Relaxed surfaces of Pd8AuBi2 (C2/m)

Miller indices refer to the conventional cell with roughly a = 14.8 Å, b = 4.2 Å, c = 6.6 Å, beta = 109.5°. A slab's termination, or an adsorbate's site, needn't be the most stable one. Unless it was free, the lattice is the bulk crystal's, which may come from another functional.

A (100) slab with O added as an adsorbate (4 Au, 8 Bi, 1 O and 32 Pd atoms), relaxed in r2SCAN with the first 32 atoms held:
45
Lattice="4.127 6.5614 0 -4.127 6.5614 0 0 0 27.222" pbc="T T F"
Bi 0 0.842 6.021
Bi 0 7.404 6.021
Pd -2.064 5.494 6.565
Pd 2.064 5.494 6.565
Pd 0 3.498 7.008
Pd 0 10.059 7.008
Pd -2.064 8.09 7.674
Pd 2.064 8.09 7.674
Pd 0 5.992 8.357
Pd 0 12.553 8.357
Au -2.064 4.041 8.895
Au 2.064 4.041 8.895
Pd 0 2.122 9.41
Pd 0 8.684 9.41
Pd -2.064 6.603 10.042
Pd 2.064 6.603 10.042
Pd 0 4.612 10.849
Pd 0 11.174 10.849
Pd -2.064 9.193 11.297
Pd 2.064 9.193 11.297
Bi 0 0.785 11.784
Bi 0 7.346 11.784
Bi -2.064 4.803 12.938
Bi 2.064 4.803 12.938
Pd 0 2.956 13.425
Pd 0 9.518 13.425
Pd -2.064 7.537 13.873
Pd 2.064 7.537 13.873
Pd 0 5.547 14.68
Pd 0 12.108 14.68
Pd -2.064 3.466 15.312
Pd 2.064 3.466 15.312
Au 0 1.521 15.738
Au 0 8.131 15.878
Pd -2.05 6.15 16.367
Pd 2.05 6.15 16.367
Pd 0 4.133 17.014
Pd 0 10.588 17.103
Pd -2.241 8.683 17.783
Pd 2.241 8.683 17.783
Pd 0 0.005 18.176
Pd 0 6.71 18.187
Bi -2.051 4.791 18.733
Bi 2.051 4.791 18.733
O 0 1.908 18.75

A (100) slab with O added as an adsorbate (4 Au, 8 Bi, 1 O and 32 Pd atoms), relaxed in r2SCAN with the first 32 atoms held:
45
Lattice="4.127 6.5614 0 -4.127 6.5614 0 0 0 27.222" pbc="T T F"
Bi 0 0.842 6.021
Bi 0 7.404 6.021
Pd -2.064 5.494 6.565
Pd 2.064 5.494 6.565
Pd 0 3.498 7.008
Pd 0 10.059 7.008
Pd -2.064 8.09 7.674
Pd 2.064 8.09 7.674
Pd 0 5.992 8.357
Pd 0 12.553 8.357
Au -2.064 4.041 8.895
Au 2.064 4.041 8.895
Pd 0 2.122 9.41
Pd 0 8.684 9.41
Pd -2.064 6.603 10.042
Pd 2.064 6.603 10.042
Pd 0 4.612 10.849
Pd 0 11.174 10.849
Pd -2.064 9.193 11.297
Pd 2.064 9.193 11.297
Bi 0 0.785 11.784
Bi 0 7.346 11.784
Bi -2.064 4.803 12.938
Bi 2.064 4.803 12.938
Pd 0 2.956 13.425
Pd 0 9.518 13.425
Pd -2.064 7.537 13.873
Pd 2.064 7.537 13.873
Pd 0 5.547 14.68
Pd 0 12.108 14.68
Pd -2.064 3.466 15.312
Pd 2.064 3.466 15.312
Au -0.009 1.55 15.781
Au 0.018 8.105 15.793
Pd -2.045 6.132 16.321
Pd 2.075 6.103 16.4
Pd -0.013 4.034 17.096
Pd -0.088 10.641 17.132
Pd -1.978 8.568 17.662
Pd 2.023 8.61 17.694
Pd -4.008 6.738 18.106
Pd -0.019 6.664 18.14
O 1.207 3.406 18.745
Bi -2.089 4.714 18.689
Bi 2.132 5.318 19.012

A (100) slab with O added as an adsorbate (4 Au, 8 Bi, 1 O and 32 Pd atoms), relaxed in r2SCAN with the first 32 atoms held:
45
Lattice="4.127 6.5614 0 -4.127 6.5614 0 0 0 27.222" pbc="T T F"
Bi 0 0.842 6.021
Bi 0 7.404 6.021
Pd -2.064 5.494 6.565
Pd 2.064 5.494 6.565
Pd 0 3.498 7.008
Pd 0 10.059 7.008
Pd -2.064 8.09 7.674
Pd 2.064 8.09 7.674
Pd 0 5.992 8.357
Pd 0 12.553 8.357
Au -2.064 4.041 8.895
Au 2.064 4.041 8.895
Pd 0 2.122 9.41
Pd 0 8.684 9.41
Pd -2.064 6.603 10.042
Pd 2.064 6.603 10.042
Pd 0 4.612 10.849
Pd 0 11.174 10.849
Pd -2.064 9.193 11.297
Pd 2.064 9.193 11.297
Bi 0 0.785 11.784
Bi 0 7.346 11.784
Bi -2.064 4.803 12.938
Bi 2.064 4.803 12.938
Pd 0 2.956 13.425
Pd 0 9.518 13.425
Pd -2.064 7.537 13.873
Pd 2.064 7.537 13.873
Pd 0 5.547 14.68
Pd 0 12.108 14.68
Pd -2.064 3.466 15.312
Pd 2.064 3.466 15.312
Au 0.013 1.556 15.811
Au -0.013 8.118 15.811
Pd -2.064 6.056 16.348
Pd 2.064 6.159 16.391
Pd 0.016 4.089 17.078
Pd -0.016 10.65 17.078
Pd 2.064 8.593 17.665
Pd -2.064 8.814 17.749
Pd 0.098 0.179 18.195
Pd -0.098 6.74 18.195
Bi -2.064 4.584 18.747
Bi 2.064 4.95 18.76
O -2.064 7.166 18.975

A (100) slab (4 Au, 8 Bi and 32 Pd atoms), relaxed in r2SCAN with the first 32 atoms held:
44
Lattice="4.127 6.5614 0 -4.127 6.5614 0 0 0 27.222" pbc="T T F"
Bi 0 0.842 6.021
Bi 0 7.404 6.021
Pd -2.064 5.494 6.565
Pd 2.064 5.494 6.565
Pd 0 3.498 7.008
Pd 0 10.059 7.008
Pd -2.064 8.09 7.674
Pd 2.064 8.09 7.674
Pd 0 5.992 8.357
Pd 0 12.553 8.357
Au -2.064 4.041 8.895
Au 2.064 4.041 8.895
Pd 0 2.122 9.41
Pd 0 8.684 9.41
Pd -2.064 6.603 10.042
Pd 2.064 6.603 10.042
Pd 0 4.612 10.849
Pd 0 11.174 10.849
Pd -2.064 9.193 11.297
Pd 2.064 9.193 11.297
Bi 0 0.785 11.784
Bi 0 7.346 11.784
Bi -2.064 4.803 12.938
Bi 2.064 4.803 12.938
Pd 0 2.956 13.425
Pd 0 9.518 13.425
Pd -2.064 7.537 13.873
Pd 2.064 7.537 13.873
Pd 0 5.547 14.68
Pd 0 12.108 14.68
Pd -2.064 3.466 15.312
Pd 2.064 3.466 15.312
Au 0 1.548 15.826
Au 0 8.109 15.826
Pd -2.064 6.159 16.362
Pd 2.063 6.159 16.361
Pd -0.001 4.062 17.05
Pd 0.001 10.623 17.05
Pd -2.064 8.656 17.708
Pd 2.063 8.656 17.709
Pd -0.001 0.096 18.152
Pd 0.001 6.657 18.152
Bi -2.064 4.752 18.702
Bi 2.064 4.753 18.699

A (100) slab with CO added as an adsorbate (4 Au, 8 Bi, 1 C, 1 O and 32 Pd atoms), relaxed in r2SCAN with the first 32 atoms held:
46
Lattice="4.127 6.5614 0 -4.127 6.5614 0 0 0 27.222" pbc="T T F"
Bi 0 0.842 6.021
Bi 0 7.404 6.021
Pd -2.064 5.494 6.565
Pd 2.064 5.494 6.565
Pd 0 3.498 7.008
Pd 0 10.059 7.008
Pd -2.064 8.09 7.674
Pd 2.064 8.09 7.674
Pd 0 5.992 8.357
Pd 0 12.553 8.357
Au -2.064 4.041 8.895
Au 2.064 4.041 8.895
Pd 0 2.122 9.41
Pd 0 8.684 9.41
Pd -2.064 6.603 10.042
Pd 2.064 6.603 10.042
Pd 0 4.612 10.849
Pd 0 11.174 10.849
Pd -2.064 9.193 11.297
Pd 2.064 9.193 11.297
Bi 0 0.785 11.784
Bi 0 7.346 11.784
Bi -2.064 4.803 12.938
Bi 2.064 4.803 12.938
Pd 0 2.956 13.425
Pd 0 9.518 13.425
Pd -2.064 7.537 13.873
Pd 2.064 7.537 13.873
Pd 0 5.547 14.68
Pd 0 12.108 14.68
Pd -2.064 3.466 15.312
Pd 2.064 3.466 15.312
Au -0.005 1.55 15.794
Au -0.014 8.115 15.823
Pd -2.061 6.131 16.377
Pd 2.081 6.15 16.364
Pd 0.025 4.063 17.045
Pd -0.025 10.646 17.073
Pd 2.043 8.626 17.681
Pd -2.05 8.662 17.798
Pd 0.033 0.188 18.198
Pd -0.011 6.658 18.155
Bi -2.036 4.652 18.71
Bi 2.06 4.86 18.743
C -3.063 8.006 19.367
O 1.013 1.678 20.508

A (100) slab with CO added as an adsorbate (4 Au, 8 Bi, 1 C, 1 O and 32 Pd atoms), relaxed in r2SCAN with the first 32 atoms held:
46
Lattice="4.127 6.5614 0 -4.127 6.5614 0 0 0 27.222" pbc="T T F"
Bi 0 0.842 6.021
Bi 0 7.404 6.021
Pd -2.064 5.494 6.565
Pd 2.064 5.494 6.565
Pd 0 3.498 7.008
Pd 0 10.059 7.008
Pd -2.064 8.09 7.674
Pd 2.064 8.09 7.674
Pd 0 5.992 8.357
Pd 0 12.553 8.357
Au -2.064 4.041 8.895
Au 2.064 4.041 8.895
Pd 0 2.122 9.41
Pd 0 8.684 9.41
Pd -2.064 6.603 10.042
Pd 2.064 6.603 10.042
Pd 0 4.612 10.849
Pd 0 11.174 10.849
Pd -2.064 9.193 11.297
Pd 2.064 9.193 11.297
Bi 0 0.785 11.784
Bi 0 7.346 11.784
Bi -2.064 4.803 12.938
Bi 2.064 4.803 12.938
Pd 0 2.956 13.425
Pd 0 9.518 13.425
Pd -2.064 7.537 13.873
Pd 2.064 7.537 13.873
Pd 0 5.547 14.68
Pd 0 12.108 14.68
Pd -2.064 3.466 15.312
Pd 2.064 3.466 15.312
Au 0 1.532 15.747
Au 0 8.135 15.858
Pd -2.041 6.169 16.357
Pd 2.041 6.169 16.357
Pd 0 4.154 17.019
Pd 0 10.582 17.117
Pd -2.327 8.691 17.813
Pd 2.327 8.691 17.813
Pd 0 0.037 18.134
Pd 0 6.754 18.188
Bi -2.032 4.832 18.737
Bi 2.032 4.832 18.737
C 0 1.863 19
O 0 2.219 20.127
